Relaxed structures from a DFT study of a regular Al-O bond near the interface of amorphous ZrO2 on amorphous Al2O3

They can include metastable forms and reference structures, such as a clean host or a free molecule. Learned potentials proposed many of the starting structures, and made any amorphous part.

A reaction's end (Al52FHO158Zr40), relaxed in r2SCAN:
252
Lattice="11 0 0 0 11 0 0 0 23.5601" pbc="T T T"
O 0.719 4.502 0.146
Al 3.296 7.127 0.095
Zr 0.033 6.553 0.162
Zr 4.644 2.24 0.428
Zr 1.119 9.457 0.379
O 9.619 3.085 0.515
O 7.083 7.26 0.492
O 2.32 0.138 0.573
O 3.742 5.4 0.556
Zr 8.139 1.772 0.807
O 10.101 8.279 1.043
Zr 8.042 8.921 1.067
Zr 4.494 9.974 1.056
O 1.675 7.544 1.282
O 4.388 7.76 1.43
O 8.626 10.922 1.375
O 7.44 4.989 1.569
O 0.866 1.937 1.667
O 6.323 9.823 1.774
Zr 5.357 5.779 1.882
O 4.34 1.055 1.994
O 5.008 3.654 2.006
O 10.23 5.859 2.109
Zr 0.017 3.8 2.163
O 0.763 9.803 2.392
O 6.957 1.597 2.541
O 3.335 9.853 2.717
Zr 2.101 0.588 2.765
O 1.623 4.316 3.094
Zr 10.636 8.049 3.051
O 8.508 8.936 3.114
Zr 2.972 7.915 3.259
Zr 8.288 5.334 3.373
O 3.946 6.126 3.386
O 6.658 6.705 3.358
Zr 7.426 10.786 3.49
Zr 5.205 2.362 3.588
O 9.498 3.604 3.562
O 1.239 7.065 3.933
O 9.121 0.758 4.123
O 3.319 1.574 4.124
O 6.942 3.919 4.204
O 9.376 6.942 4.386
O 6.031 9.533 4.443
O 1.005 0.749 4.471
Zr 2.684 4.983 4.627
O 4.416 3.877 4.723
Zr 7.451 7.948 4.858
Zr 8.358 2.498 4.998
O 10.873 8.965 4.962
O 6.55 1.373 5.054
O 3.429 8.381 5.164
Zr 10.411 10.854 5.484
O 8.418 9.76 5.588
O 1.846 3.387 5.667
O 7.476 5.988 5.709
Zr 2.369 1.396 5.99
Zr 5.808 4.729 6.018
Zr 10.905 7.154 6.048
O 1.609 5.913 6.173
Zr 4.777 9.449 6.151
O 4.196 0.427 6.291
O 10.019 1.95 6.254
O 10.198 5.178 6.283
O 4.154 5.896 6.466
O 7.709 3.475 6.689
O 6.513 8.322 6.657
O 1.324 10.849 6.775
O 4.872 3.232 7.245
Zr 0.755 4.139 7.209
O 1.096 8.084 7.441
Zr 8.472 5.282 7.476
O 9.933 10.468 7.543
Zr 5.736 1.404 7.572
O 9.334 7.388 7.579
Zr 7.822 9.713 7.553
O 7.776 0.832 7.69
Zr 2.866 6.907 7.7
O 1.502 2.31 7.924
O 6.413 5.265 8.014
O 3.743 8.746 7.969
O 5.822 10.342 7.955
Zr 9.594 1.587 8.24
O 10.023 3.739 8.403
Zr 0.742 9.863 8.444
O 1.499 5.476 8.571
O 3.936 1 8.852
Zr 5.092 4.192 9.1
O 6.136 2.419 9.373
O 0.015 0.71 9.535
O 8.63 5.622 9.488
O 4.094 6.047 9.459
O 8.397 9.368 9.477
Zr 4.275 10.059 9.556
O 3.171 3.623 9.718
Zr 2.206 1.753 9.791
O 2.17 10.428 9.828
Zr 9.417 7.495 9.914
O 0.048 8.685 10.026
O 9.008 2.173 10.093
O 5.751 8.537 10.148
O 2.29 7.415 10.271
Zr 9.689 4.123 10.459
Zr 2.187 5.333 10.502
O 5.759 0.007 10.692
O 0.814 3.782 10.656
Zr 4.454 7.323 11.101
Zr 7.237 9.689 11.149
O 5.304 4.037 11.244
O 10.426 6.103 11.228
Zr 5.571 1.912 11.318
Zr 10.147 0.916 11.479
O 3.639 1.556 11.478
O 8.296 7.876 11.503
O 3.64 9.142 11.48
Zr 1.507 8.948 11.584
O 7.878 4.163 11.661
O 1.216 1.503 11.784
O 8.158 0.408 11.943
H 8.204 3.44 12.217
O 3.249 5.973 12.201
O 6.151 6.587 12.223
O 10.116 2.844 12.263
Al 6.355 4.863 12.33
O 10.885 10.114 12.251
Al 0.846 3.272 12.405
Al 2.667 1.239 12.958
Al 10.601 6.339 13.021
O 1.044 7.5 13.032
O 6.389 2.007 13.146
Al 7.488 7.503 13.105
O 6.854 9.197 13.119
O 0.87 4.932 13.223
F 9.453 4.913 13.434
O 2.046 10.446 13.35
Al 8.012 1.161 13.623
O 2.185 2.915 13.562
O 9.808 0.727 13.839
Al 2.575 6.572 13.768
O 4.127 0.656 13.938
O 9.039 7.151 13.939
Al 0.28 10.629 14.035
O 6.704 4.666 14.056
O 3.426 8.152 14.149
Al 3.463 9.975 14.42
Al 8.334 4.294 14.549
O 8.55 2.615 14.61
O 4.384 5.857 14.622
Al 5.529 1.358 14.75
O 7.005 0.307 14.82
Al 1.547 4.088 14.867
O 6.654 7.472 14.918
Al 6.789 9.534 14.888
O 0.864 1.165 15.043
Al 10.25 2.051 15.108
Al 4.796 7.528 15.171
Al 5.41 4.676 15.307
O 1.97 5.825 15.319
O 5.061 9.473 15.414
O 10.807 9.633 15.415
O 5.233 2.946 15.534
O 10.816 3.8 15.494
Al 8.386 7.315 15.786
O 8.228 9.16 15.87
O 8.472 5.229 16.01
O 2.888 10.647 15.97
Al 2.173 1.273 16.231
O 2.369 3.144 16.186
O 10.088 7.038 16.411
O 9.694 1.189 16.548
Al 9.307 10.399 16.563
Al 10.323 5.19 16.663
Al 0.094 8.457 16.706
O 5.195 0.838 16.806
O 4.306 7.337 16.876
Al 2.321 6.257 17.038
Al 4.342 10.278 17.05
O 5.853 4.931 17.074
Al 5.52 2.488 17.264
O 1.661 7.923 17.369
O 7.265 2.911 17.533
Al 7.629 4.861 17.576
O 0.786 5.469 17.589
O 7.448 7.03 17.615
Al 8.52 1.694 17.736
O 7.994 0.02 17.805
O 10.335 9.675 17.838
O 2.496 1.497 17.941
Al 5.705 7.617 17.928
Al 2.532 3.347 17.97
O 9.592 4.428 18.147
O 3.213 5.138 18.117
O 5.638 9.395 18.063
O 3.098 10.065 18.414
O 4.437 3.11 18.574
Al 4.912 4.985 18.654
Al 2.202 8.667 18.879
Al 6.97 10.178 18.907
O 1.158 3.508 19.149
O 9.144 2.058 19.317
Al 0.169 5.032 19.254
O 7.616 5.119 19.339
O 5.373 6.616 19.335
Al 10.704 10.358 19.428
Al 2.689 0.481 19.464
Al 8.046 6.943 19.463
O 9.771 6.863 19.688
O 7.678 8.79 19.695
O 0.863 0.611 19.755
Al 8.816 3.828 19.781
O 0.735 8.989 19.838
O 6.678 0.405 20.229
O 1.147 6.219 20.196
O 3.077 7.897 20.171
Al 0.991 2.282 20.405
O 5.308 4.446 20.431
O 2.748 1.983 20.475
Al 3.967 3.203 20.586
Al 0.055 7.557 20.607
O 9.438 10.765 20.56
Al 8.25 1.267 20.692
O 10.252 4.225 20.756
O 3.736 10.618 20.79
O 7.81 3.018 21.031
Al 2.714 6.293 21.022
Al 5.734 6.083 21.161
O 7.296 6.938 21.208
Al 5.272 0.27 21.447
O 2.974 4.505 21.363
Al 7.259 8.666 21.424
Al 3.973 8.857 21.399
O 5.066 2.212 21.584
O 5.676 9.355 21.681
Al 6.373 3.449 21.846
O 4.338 6.939 21.943
O 0.441 2.398 22.106
O 0.093 8.078 22.31
Al 9.514 10.626 22.324
O 8.436 1.001 22.463
Al 10.338 3.845 22.56
O 6.367 5.058 22.578
O 8.409 9.28 22.594
O 1.958 6.344 22.671
O 9.407 5.501 22.946
Al 2.484 4.535 23.127
O 3.121 8.912 23.052
O 0.054 10.954 23.07
O 5.111 0.339 23.228
O 2.76 2.763 23.445
Al 1.265 1.52 23.496
O 6.58 2.7 23.499
Al 7.728 5.723 23.49

A reaction's end (Al52FHO158Zr40), relaxed in HSE06:
252
Lattice="11 0 0 0 11 0 0 0 23.5601" pbc="T T T"
Al 3.27 7.137 0.095
O 0.7 4.512 0.155
Zr 0.01 6.557 0.175
Zr 4.629 2.233 0.418
Zr 1.092 9.467 0.392
O 9.604 3.088 0.518
O 7.099 7.269 0.482
O 2.281 0.149 0.58
O 3.723 5.415 0.56
Zr 8.123 1.782 0.782
O 10.078 8.279 1.059
Zr 8.028 8.919 1.067
Zr 4.465 9.979 1.051
O 1.643 7.561 1.274
O 4.36 7.757 1.441
O 8.569 10.934 1.388
O 7.4 5.006 1.599
O 0.853 1.956 1.675
O 6.292 9.81 1.757
Zr 5.323 5.77 1.897
O 4.33 1.051 1.982
O 4.977 3.652 1.999
O 10.216 5.86 2.113
Zr 10.992 3.821 2.164
O 0.725 9.822 2.381
O 6.937 1.622 2.495
O 3.29 9.846 2.687
Zr 2.061 0.583 2.757
O 1.579 4.323 3.119
Zr 10.622 8.067 3.061
O 8.481 8.955 3.12
Zr 2.971 7.913 3.26
Zr 8.255 5.345 3.406
O 3.922 6.112 3.387
O 6.641 6.711 3.371
Zr 7.387 10.817 3.419
O 9.46 3.599 3.545
Zr 5.184 2.359 3.571
O 1.235 7.104 3.924
O 3.295 1.548 4.107
O 9.079 0.702 4.156
O 6.918 3.914 4.204
O 9.382 6.964 4.388
O 0.977 0.729 4.465
O 6.069 9.574 4.466
Zr 2.684 4.952 4.627
O 4.393 3.839 4.731
Zr 7.457 7.974 4.86
O 6.542 1.365 4.965
Zr 8.345 2.473 4.959
O 10.889 8.959 4.972
O 3.47 8.42 5.135
Zr 10.393 10.831 5.513
O 1.821 3.38 5.673
O 7.527 5.964 5.665
O 8.485 9.662 5.681
Zr 2.34 1.398 5.95
Zr 5.807 4.727 6.001
Zr 10.938 7.143 6.04
O 1.616 5.915 6.149
O 10.23 5.151 6.238
Zr 4.788 9.477 6.155
O 4.163 0.454 6.331
O 9.999 1.91 6.262
O 4.155 5.904 6.406
O 7.769 3.444 6.642
O 6.516 8.338 6.654
O 1.294 10.866 6.766
Zr 0.746 4.122 7.227
O 4.924 3.279 7.281
Zr 8.514 5.213 7.409
O 1.108 8.101 7.435
Zr 5.681 1.433 7.637
Zr 7.799 9.75 7.577
O 9.925 10.483 7.589
O 7.745 0.842 7.716
Zr 2.882 6.901 7.65
O 9.451 7.236 7.687
O 1.561 2.313 7.927
O 6.47 5.245 7.896
O 5.81 10.346 7.948
O 3.768 8.735 7.96
Zr 9.568 1.605 8.239
O 10.003 3.765 8.428
Zr 0.779 9.898 8.436
O 1.501 5.47 8.525
O 4.034 1.015 8.939
Zr 5.159 4.289 9.173
O 6.181 2.482 9.368
O 3.97 6.062 9.365
O 0.016 0.733 9.525
O 8.533 5.567 9.53
O 8.389 9.275 9.472
Zr 4.328 10.024 9.574
O 3.234 3.645 9.749
Zr 2.253 1.808 9.806
H 7.604 5.734 9.848
O 2.216 10.43 9.803
Zr 9.531 7.517 9.874
O 0.057 8.756 10.044
O 8.974 2.161 10.112
O 5.788 8.525 10.169
F 6.264 5.835 10.252
O 2.23 7.416 10.303
Zr 2.123 5.361 10.455
O 0.853 3.713 10.641
Zr 9.612 3.999 10.65
O 5.847 10.949 10.702
O 10.613 6.06 11.05
Zr 4.544 7.229 11.062
Zr 5.572 1.881 11.228
Zr 7.296 9.615 11.192
O 5.35 3.924 11.325
O 3.695 9.074 11.444
Zr 10.207 0.838 11.468
O 3.655 1.526 11.464
O 8.4 7.784 11.526
Zr 1.594 8.936 11.578
O 1.268 1.448 11.776
O 8.255 0.326 11.926
O 8.154 4.481 12.033
O 10.173 2.757 12.243
O 3.249 5.942 12.178
Al 6.431 4.91 12.261
O 10.969 10.104 12.294
Al 0.892 3.185 12.371
O 6.055 6.662 12.444
Al 10.776 6.273 12.835
Al 2.719 1.214 12.949
O 6.486 2.027 12.999
O 1.122 7.456 13.001
Al 7.568 7.362 13.14
O 0.683 4.789 13.198
O 7.086 9.128 13.18
O 2.121 10.464 13.407
Al 8.118 1.306 13.532
O 2.209 2.899 13.556
O 9.105 6.287 13.647
O 9.846 0.761 13.836
Al 2.765 6.583 13.802
O 4.239 0.654 13.862
O 6.619 4.633 14.027
Al 8.384 4.558 14.121
Al 0.328 10.669 14.061
O 3.533 8.186 14.166
O 8.663 2.831 14.421
Al 3.58 10.007 14.446
Al 5.64 1.486 14.483
O 4.382 5.869 14.684
O 7.068 0.431 14.767
Al 1.526 4.07 14.852
O 6.801 7.371 14.945
Al 6.883 9.654 14.866
O 0.858 1.185 15.088
Al 10.226 2.123 15.086
O 1.948 5.814 15.243
Al 4.913 7.54 15.186
Al 5.415 4.623 15.301
O 5.189 9.495 15.414
O 10.81 9.639 15.395
O 10.832 3.824 15.489
O 5.234 2.837 15.56
O 8.245 9.173 15.882
O 8.422 5.208 15.964
O 3.037 10.757 15.968
Al 8.207 7.317 16.124
Al 2.186 1.312 16.238
O 2.382 3.167 16.179
O 9.981 7.076 16.384
O 9.614 1.225 16.488
Al 10.227 5.176 16.607
Al 9.326 10.426 16.557
Al 0.054 8.456 16.683
O 4.345 7.384 16.858
Al 2.229 6.229 16.987
O 5.846 4.883 17.065
Al 4.346 10.3 17.174
O 5.261 0.763 17.345
Al 5.489 2.435 17.326
O 1.62 7.905 17.341
O 7.236 2.849 17.543
Al 7.633 4.659 17.51
O 0.693 5.489 17.544
O 7.36 7.144 17.7
Al 8.499 1.659 17.751
O 10.367 9.707 17.815
O 8.032 10.978 17.835
O 2.452 1.525 17.947
Al 2.513 3.368 17.971
Al 5.623 7.636 18.011
O 9.555 4.363 18.104
O 3.172 5.168 18.059
O 5.567 9.369 18.191
O 2.985 10.057 18.407
O 4.381 3.162 18.588
Al 4.878 4.985 18.628
Al 2.129 8.643 18.879
Al 6.927 10.206 18.922
O 1.139 3.538 19.144
Al 0.121 5.045 19.228
O 9.118 2.05 19.323
O 7.595 5.102 19.256
O 5.292 6.585 19.361
Al 10.683 10.367 19.43
Al 2.659 0.492 19.457
Al 8.004 6.927 19.473
O 9.736 6.814 19.671
O 7.67 8.813 19.719
O 0.838 0.622 19.764
Al 8.788 3.823 19.774
O 0.666 8.967 19.837
O 1.117 6.223 20.176
O 3.027 7.913 20.18
O 6.674 0.408 20.271
Al 0.971 2.302 20.398
O 5.308 4.433 20.448
O 2.723 1.995 20.47
Al 3.944 3.212 20.586
Al 0.002 7.534 20.61
O 9.427 10.772 20.567
Al 8.235 1.268 20.703
O 10.225 4.221 20.746
O 3.719 10.625 20.769
O 7.791 3.024 21.032
Al 2.677 6.306 21.024
Al 5.688 6.074 21.178
O 7.245 6.935 21.182
Al 5.247 0.271 21.443
O 2.958 4.523 21.361
Al 7.225 8.669 21.424
Al 3.938 8.871 21.396
O 5.033 2.217 21.596
O 5.641 9.353 21.687
Al 6.347 3.458 21.836
O 4.298 6.948 21.946
O 0.43 2.411 22.109
O 0.038 8.047 22.312
Al 9.494 10.619 22.32
O 8.44 1.009 22.469
Al 10.319 3.852 22.561
O 6.353 5.062 22.592
O 8.371 9.291 22.603
O 1.927 6.348 22.675
O 9.388 5.496 22.959
Al 2.469 4.546 23.128
O 3.097 8.926 23.061
O 0.028 10.94 23.075
O 5.064 0.337 23.222
O 2.753 2.776 23.45
Al 1.249 1.544 23.504
O 6.558 2.694 23.488
Al 7.713 5.711 23.519

A reaction's end (Al52FHO158Zr40), relaxed in HSE06:
252
Lattice="11 0 0 0 11 0 0 0 23.5601" pbc="T T T"
Al 3.284 7.133 0.076
O 0.698 4.513 0.155
Zr 0.013 6.557 0.17
Zr 4.614 2.245 0.423
Zr 1.09 9.465 0.381
O 9.6 3.087 0.528
O 3.732 5.41 0.548
O 7.085 7.256 0.512
O 2.282 0.148 0.574
Zr 8.109 1.792 0.804
O 10.068 8.274 1.05
Zr 8.022 8.915 1.049
Zr 4.468 9.981 1.043
O 1.631 7.558 1.282
O 4.359 7.759 1.427
O 8.56 10.938 1.394
O 7.411 4.989 1.588
O 0.854 1.951 1.678
O 6.293 9.807 1.748
Zr 5.334 5.775 1.888
O 4.324 1.059 1.984
O 4.984 3.655 2.007
O 10.218 5.853 2.108
Zr 0 3.813 2.163
O 0.733 9.812 2.375
O 6.941 1.608 2.561
O 3.3 9.849 2.686
Zr 2.078 0.584 2.752
Zr 10.631 8.054 3.045
O 1.594 4.322 3.104
O 8.485 8.942 3.1
Zr 2.963 7.913 3.24
Zr 8.277 5.337 3.381
O 3.923 6.124 3.368
O 6.645 6.691 3.374
Zr 7.416 10.784 3.427
Zr 5.185 2.365 3.583
O 9.482 3.602 3.558
O 1.235 7.088 3.927
O 3.305 1.564 4.112
O 9.069 0.72 4.16
O 6.951 3.923 4.205
O 9.385 6.949 4.371
O 0.99 0.717 4.455
O 6.071 9.572 4.451
Zr 2.698 4.957 4.604
O 4.432 3.89 4.705
Zr 7.469 7.953 4.848
Zr 8.35 2.489 4.993
O 10.886 8.952 4.952
O 6.505 1.433 5.104
O 3.475 8.395 5.117
Zr 10.398 10.822 5.491
O 1.853 3.37 5.647
O 8.472 9.674 5.633
O 7.528 5.989 5.695
Zr 2.344 1.371 5.955
Zr 5.859 4.734 5.988
Zr 10.954 7.144 6.031
O 1.651 5.902 6.145
Zr 4.795 9.447 6.134
O 10.019 1.901 6.241
O 4.16 0.412 6.31
O 10.255 5.183 6.297
O 4.199 5.891 6.46
O 6.521 8.32 6.633
O 7.775 3.497 6.661
O 1.29 10.837 6.756
O 4.94 3.253 7.2
Zr 0.803 4.122 7.193
O 1.136 8.062 7.425
Zr 5.757 1.403 7.498
Zr 8.525 5.285 7.476
O 9.4 7.332 7.619
Zr 7.829 9.689 7.556
O 9.936 10.438 7.56
O 7.791 0.8 7.665
Zr 2.916 6.885 7.671
O 1.589 2.286 7.887
O 3.791 8.724 7.946
O 5.84 10.34 7.917
O 6.476 5.288 7.973
Zr 9.61 1.539 8.216
O 10.08 3.687 8.378
Zr 0.774 9.848 8.43
O 1.6 5.425 8.529
O 4.058 1.019 8.906
Zr 5.142 4.232 9.038
O 6.211 2.449 9.262
O 4.124 6.057 9.421
O 0.047 0.67 9.503
O 8.705 5.581 9.508
O 8.386 9.243 9.473
Zr 4.335 10.043 9.523
O 3.261 3.617 9.698
O 2.233 10.42 9.749
Zr 2.261 1.766 9.762
Zr 9.474 7.455 9.911
O 0.082 8.675 10.025
O 9.062 2.115 10.071
O 5.779 8.521 10.157
O 2.324 7.383 10.277
Zr 9.771 4.038 10.42
Zr 2.187 5.303 10.475
O 0.941 3.607 10.575
O 5.845 10.976 10.672
O 10.779 5.964 10.983
Zr 5.567 1.911 11.109
O 5.438 4.059 11.131
Zr 4.468 7.293 11.07
Zr 7.272 9.621 11.167
Zr 10.208 0.853 11.448
O 3.664 1.571 11.45
O 3.652 9.122 11.438
O 8.436 7.826 11.599
Zr 1.55 8.906 11.571
O 1.278 1.379 11.744
O 8.006 4.124 11.656
O 8.243 0.313 11.912
O 10.21 2.814 12.2
O 3.328 5.929 12.166
O 6.199 6.564 12.204
Al 0.957 3.11 12.34
H 8.354 3.468 12.274
Al 6.47 4.834 12.277
O 10.951 10.081 12.269
Al 10.903 6.078 12.776
Al 2.727 1.135 12.917
O 6.448 2.052 12.924
O 1.141 7.391 12.957
O 1.037 4.751 13.094
Al 7.467 7.482 13.148
O 6.804 9.171 13.124
O 9.39 5.553 13.417
O 2.076 10.423 13.428
Al 8.077 1.214 13.52
O 2.203 2.744 13.599
O 4.232 0.583 13.818
O 9.838 0.751 13.792
Al 2.728 6.523 13.769
O 6.735 4.625 14.021
Al 0.282 10.634 14.065
F 8.848 7.748 14.218
O 3.494 8.144 14.153
Al 5.595 1.489 14.4
O 8.613 2.736 14.399
Al 8.496 4.471 14.404
Al 3.535 9.981 14.464
O 4.396 5.811 14.634
O 6.983 0.412 14.717
Al 1.551 4.042 14.834
Al 6.75 9.638 14.87
O 6.623 7.419 14.954
O 0.795 1.145 15.135
Al 10.217 2.089 15.068
Al 4.816 7.499 15.207
Al 5.46 4.61 15.28
O 1.96 5.799 15.255
O 10.796 3.841 15.425
O 10.725 9.641 15.417
O 5.257 2.819 15.535
O 5.076 9.496 15.478
O 8.435 5.219 16.016
Al 8.21 7.446 16.009
O 8.066 9.283 15.998
O 3.013 10.798 15.966
Al 2.14 1.32 16.247
O 2.358 3.163 16.185
O 9.559 1.25 16.48
O 9.95 7.101 16.473
Al 10.25 5.231 16.635
Al 9.255 10.456 16.605
Al 0.021 8.481 16.718
O 4.242 7.308 16.873
O 5.829 4.898 17.049
Al 2.279 6.262 16.991
Al 4.321 10.321 17.167
Al 5.507 2.429 17.325
O 1.598 7.928 17.346
O 5.284 0.751 17.427
O 0.731 5.495 17.541
O 7.24 2.914 17.558
Al 7.606 4.766 17.554
O 7.345 7.104 17.64
Al 8.5 1.722 17.776
O 10.331 9.74 17.837
O 8.018 0.055 17.901
O 2.442 1.535 17.952
Al 2.507 3.374 17.975
Al 5.599 7.608 17.967
O 9.579 4.42 18.141
O 3.16 5.157 18.09
O 5.525 9.338 18.16
O 2.968 10.072 18.404
O 4.389 3.157 18.576
Al 4.863 4.975 18.629
Al 2.115 8.66 18.881
Al 6.848 10.252 18.887
O 1.134 3.536 19.149
Al 0.137 5.043 19.223
O 9.133 2.091 19.345
O 7.593 5.141 19.298
O 5.291 6.582 19.342
Al 10.666 10.386 19.447
Al 2.649 0.503 19.458
Al 7.986 6.983 19.454
O 9.706 6.889 19.693
O 7.616 8.851 19.677
O 0.829 0.634 19.773
Al 8.791 3.861 19.798
O 0.662 8.992 19.848
O 1.1 6.239 20.178
O 3.019 7.92 20.174
O 6.651 0.423 20.286
Al 0.964 2.308 20.407
O 5.296 4.439 20.446
O 2.719 2.002 20.475
Al 3.937 3.22 20.589
Al 10.994 7.558 20.616
O 9.414 10.795 20.586
Al 8.224 1.282 20.705
O 10.233 4.245 20.764
O 3.707 10.633 20.77
O 7.784 3.04 21.041
Al 2.668 6.311 21.015
Al 5.694 6.087 21.16
O 7.228 6.982 21.174
O 2.944 4.528 21.356
Al 7.21 8.715 21.391
Al 3.929 8.879 21.39
Al 5.23 0.284 21.452
O 5.02 2.235 21.614
O 5.623 9.371 21.702
Al 6.34 3.466 21.845
O 4.295 6.952 21.934
O 0.42 2.411 22.115
O 0.057 8.065 22.322
Al 9.479 10.643 22.337
O 8.421 1.03 22.485
Al 10.317 3.854 22.568
O 6.36 5.078 22.578
O 8.358 9.304 22.592
O 1.928 6.351 22.675
O 9.387 5.503 22.963
Al 2.464 4.549 23.123
O 3.09 8.925 23.057
O 0.017 10.95 23.09
O 5.058 0.353 23.229
Al 1.239 1.54 23.505
O 6.55 2.707 23.507
O 2.74 2.78 23.452
Al 7.714 5.714 23.515
